Relaxed crystal structures

ScTeI7 (P63/mmc), relaxed in r2SCAN+rVV10:
{"group": "P6_3/mmc", "cell": {"a": 11.609, "c": 6.775}, "sites": [["Sc", "2a", 0, 0, 0], ["Te", "2c", "1/3", "2/3", 0.25], ["I", "2d", "1/3", "2/3", 0.75], ["I", "6h", 0.4754, 0.9508, 0.25], ["I", "6h", 0.8846, 0.7692, 0.25]]}

ScTeI7 (P-1), relaxed in r2SCAN+rVV10:
{"group": "P-1", "cell": {"a": 7.252, "b": 15.154, "c": 7.959, "alpha": 58.84, "beta": 89.61, "gamma": 75.94}, "sites": [["Sc", "2i", 0.4357, 0.1393, -0.0025], ["Te", "2i", 0.852, 0.3044, -0.0029], ["I", "2i", 0.0966, 0.4936, 0.2581], ["I", "2i", 0.5056, 0.6474, 0.2569], ["I", "2i", 0.9182, 0.779, 0.2571], ["I", "2i", 0.3748, 0.9314, 0.2475], ["I", "2i", 0.7846, 0.074, 0.2448], ["I", "2i", 0.2363, 0.2111, 0.2451], ["I", "2i", 0.665, 0.3564, 0.2535]]}

ScTeI7 (P21/c), relaxed in r2SCAN+rVV10:
{"group": "P2_1/c", "cell": {"a": 8.021, "b": 7.198, "c": 26.07, "beta": 106.46}, "sites": [["Sc", "4e", 0.9714, 0.2465, 0.0367], ["Te", "4e", 0.7944, 0.2284, 0.1807], ["I", "4e", 0.4626, 0.582, 0.7875], ["I", "4e", 0.3946, 0.0888, 0.8551], ["I", "4e", 0.3107, 0.5878, 0.929], ["I", "4e", 0.2427, 0.0757, 0.0012], ["I", "4e", 0.1824, 0.5769, 0.0662], ["I", "4e", 0.107, 0.0889, 0.1398], ["I", "4e", 0.9434, 0.0906, 0.289]]}

ScTeI7 (P-1), relaxed in r2SCAN+rVV10:
{"group": "P-1", "cell": {"a": 8.316, "b": 12.508, "c": 7.274, "alpha": 85.82, "beta": 73.46, "gamma": 89.84}, "sites": [["Sc", "1a", 0, 0, 0], ["Sc", "1d", 0.5, 0, 0], ["Te", "2i", 0.2916, 0.3139, 0.8338], ["I", "2i", 0.8938, 0.6364, 0.4264], ["I", "2i", 0.3937, 0.6432, 0.4277], ["I", "2i", 0.1817, 0.9344, 0.2722], ["I", "2i", 0.6804, 0.9389, 0.284], ["I", "2i", 0.9626, 0.2098, 0.1395], ["I", "2i", 0.4673, 0.209, 0.1373], ["I", "2i", 0.2494, 0.5028, 1.0066]]}

ScTeI7 (R-3), relaxed in r2SCAN+rVV10:
{"group": "R-3", "cell": {"a": 19.178, "c": 20.306}, "sites": [["Sc", "18f", 0.1895, 0.9528, 0.0029], ["Te", "18f", 0.3798, 0.8902, 0.004], ["I", "18f", 0.1477, 0.051, 0.0825], ["I", "18f", 0.3253, -0.005, 0.0854], ["I", "18f", 0.0902, 0.8127, 0.0818], ["I", "18f", 0.29, 0.7623, 0.0894], ["I", "18f", 0.5237, 0.9506, 0.0858], ["I", "18f", 0.3772, 0.2359, 0.0802], ["I", "18f", 0.5749, 0.1937, 0.0812]]}

ScTeI7 (P3m1), relaxed in r2SCAN+rVV10:
{"group": "P3m1", "cell": {"a": 8.492, "c": 7.152}, "sites": [["Sc", "1a", 0, 0, 0], ["Te", "1b", "1/3", "2/3", 0.165], ["I", "1a", 0, 0, 0.3705], ["I", "3d", 0.1714, 0.8286, 0.8492], ["I", "3d", 0.4973, 0.5027, 0.3532]]}

ScI3 (P21/c), relaxed in r2SCAN+rVV10:
{"group": "P2_1/c", "cell": {"a": 10.068, "b": 6.127, "c": 12.18, "beta": 107.56}, "sites": [["Sc", "4e", 0.1989, 1.0001, 0.0496], ["I", "4e", -0.0001, 0.2371, 0.8768], ["I", "4e", 0.3385, 0.735, 0.9529], ["I", "4e", 0.3387, 0.2643, 0.2162]]}

ScTeI7 (C2/m), relaxed in r2SCAN+rVV10:
{"group": "C2/m", "cell": {"a": 7.233, "b": 29.376, "c": 7.194, "beta": 108.49}, "sites": [["Sc", "4g", 0.5, 0.0695, 0], ["Te", "4g", 0, 0.1513, 0], ["I", "4i", 0.7336, 0, 0.2481], ["I", "8j", 0.2586, 0.0728, 0.2455], ["I", "8j", 0.7406, 0.1401, 0.2468], ["I", "8j", 0.2333, 0.2155, 0.2564]]}

TeI4 (C2/c), relaxed in r2SCAN+rVV10:
{"group": "C2/c", "cell": {"a": 13.428, "b": 8.441, "c": 7.307, "beta": 90.04}, "sites": [["Te", "4e", 0, 0.158, 0.25], ["I", "8f", 0.1274, 0.3779, 0.092], ["I", "8f", 0.1307, 0.1262, 0.5781]]}

ScTeI7 (P-1), relaxed in r2SCAN+rVV10:
{"group": "P-1", "cell": {"a": 58.69, "b": 7.237, "c": 7.953, "alpha": 89.87, "beta": 121.9, "gamma": 90.05}, "sites": [["Sc", "2i", 0.0177, 0.2501, 0.0024], ["Sc", "2i", 0.0886, 0.2498, 0.0069], ["Sc", "2i", 0.1239, 0.7499, 0.0113], ["Sc", "2i", 0.1941, 0.7442, 0.0145], ["Te", "2i", 0.2355, 0.2448, 0.0144], ["Te", "2i", 0.3335, 0.7485, 0.0075], ["Te", "2i", 0.3791, 0.2487, 0.0056], ["Te", "2i", 0.4772, 0.7498, 0.001], ["I", "2i", 0.0009, 0.0751, 0.2448], ["I", "2i", 0.0338, 0.5763, 0.2477], ["I", "2i", 0.0707, 0.0973, 0.2526], ["I", "2i", 0.1071, 0.5751, 0.2539], ["I", "2i", 0.1401, 0.0758, 0.2567], ["I", "2i", 0.1766, 0.5926, 0.2613], ["I", "2i", 0.2147, 0.0583, 0.2694], ["I", "2i", 0.2475, 0.5799, 0.2673], ["I", "2i", 0.286, 0.0916, 0.2668], ["I", "2i", 0.3203, 0.5885, 0.2626], ["I", "2i", 0.3571, 0.0781, 0.2683], ["I", "2i", 0.3932, 0.5781, 0.2667], ["I", "2i", 0.4289, 0.0893, 0.2577], ["I", "2i", 0.464, 0.5897, 0.2558], ["I", "2i", 0.5007, 0.0793, 0.2617], ["I", "2i", 0.5369, 0.5794, 0.26], ["I", "2i", 0.5726, 0.0901, 0.2509], ["I", "2i", 0.6077, 0.5909, 0.2493], ["I", "2i", 0.6443, 0.0811, 0.254], ["I", "2i", 0.6808, 0.5801, 0.254], ["I", "2i", 0.7163, 0.0913, 0.2455], ["I", "2i", 0.7514, 0.5949, 0.2422], ["I", "2i", 0.7879, 0.0935, 0.234], ["I", "2i", 0.822, 0.574, 0.2322], ["I", "2i", 0.8581, 0.0951, 0.2334], ["I", "2i", 0.8947, 0.5748, 0.2363], ["I", "2i", 0.9275, 0.0763, 0.2389], ["I", "2i", 0.9644, 0.5976, 0.2433]]}

ScTeI7 (P-1), relaxed in r2SCAN:
{"group": "P-1", "cell": {"a": 7.38, "b": 15.501, "c": 8.219, "alpha": 58.98, "beta": 89.47, "gamma": 76.04}, "sites": [["Sc", "2i", 0.4359, 0.1388, -0.0042], ["Te", "2i", 0.8537, 0.3013, -0.0051], ["I", "2i", 0.0994, 0.5004, 0.2522], ["I", "2i", 0.4976, 0.6539, 0.2496], ["I", "2i", 0.9117, 0.7791, 0.2518], ["I", "2i", 0.3792, 0.934, 0.2393], ["I", "2i", 0.7767, 0.0776, 0.236], ["I", "2i", 0.2328, 0.21, 0.2337], ["I", "2i", 0.6729, 0.3527, 0.2446]]}

ScTeI7 (P-1), relaxed in r2SCAN+rVV10:
{"group": "P-1", "cell": {"a": 7.242, "b": 7.954, "c": 24.916, "alpha": 90.82, "beta": 89.98, "gamma": 90.21}, "sites": [["Sc", "2i", 0.2447, 0.3452, 0.1757], ["Sc", "2i", 0.2501, 0.068, 0.0351], ["Te", "2i", 0.2498, 0.908, 0.4543], ["Te", "2i", 0.2545, 0.4896, 0.7415], ["I", "2i", 0.0733, 0.4728, 0.8565], ["I", "2i", 0.0744, 0.7583, 0.0019], ["I", "2i", 0.0803, 0.3052, 0.2823], ["I", "2i", 0.0785, 0.8873, 0.5741], ["I", "2i", 0.0896, 0.6001, 0.4279], ["I", "2i", 0.0932, 0.0284, 0.1407], ["I", "2i", 0.0942, 0.1809, 0.7154], ["I", "2i", 0.4052, 0.3847, 0.0713], ["I", "2i", 0.4075, 0.5406, 0.6405], ["I", "2i", 0.4094, 0.9625, 0.3548], ["I", "2i", 0.4074, 0.6653, 0.2117], ["I", "2i", 0.4205, 0.2581, 0.4988], ["I", "2i", 0.4244, 0.1127, 0.9323], ["I", "2i", 0.4415, 0.8276, 0.7832]]}
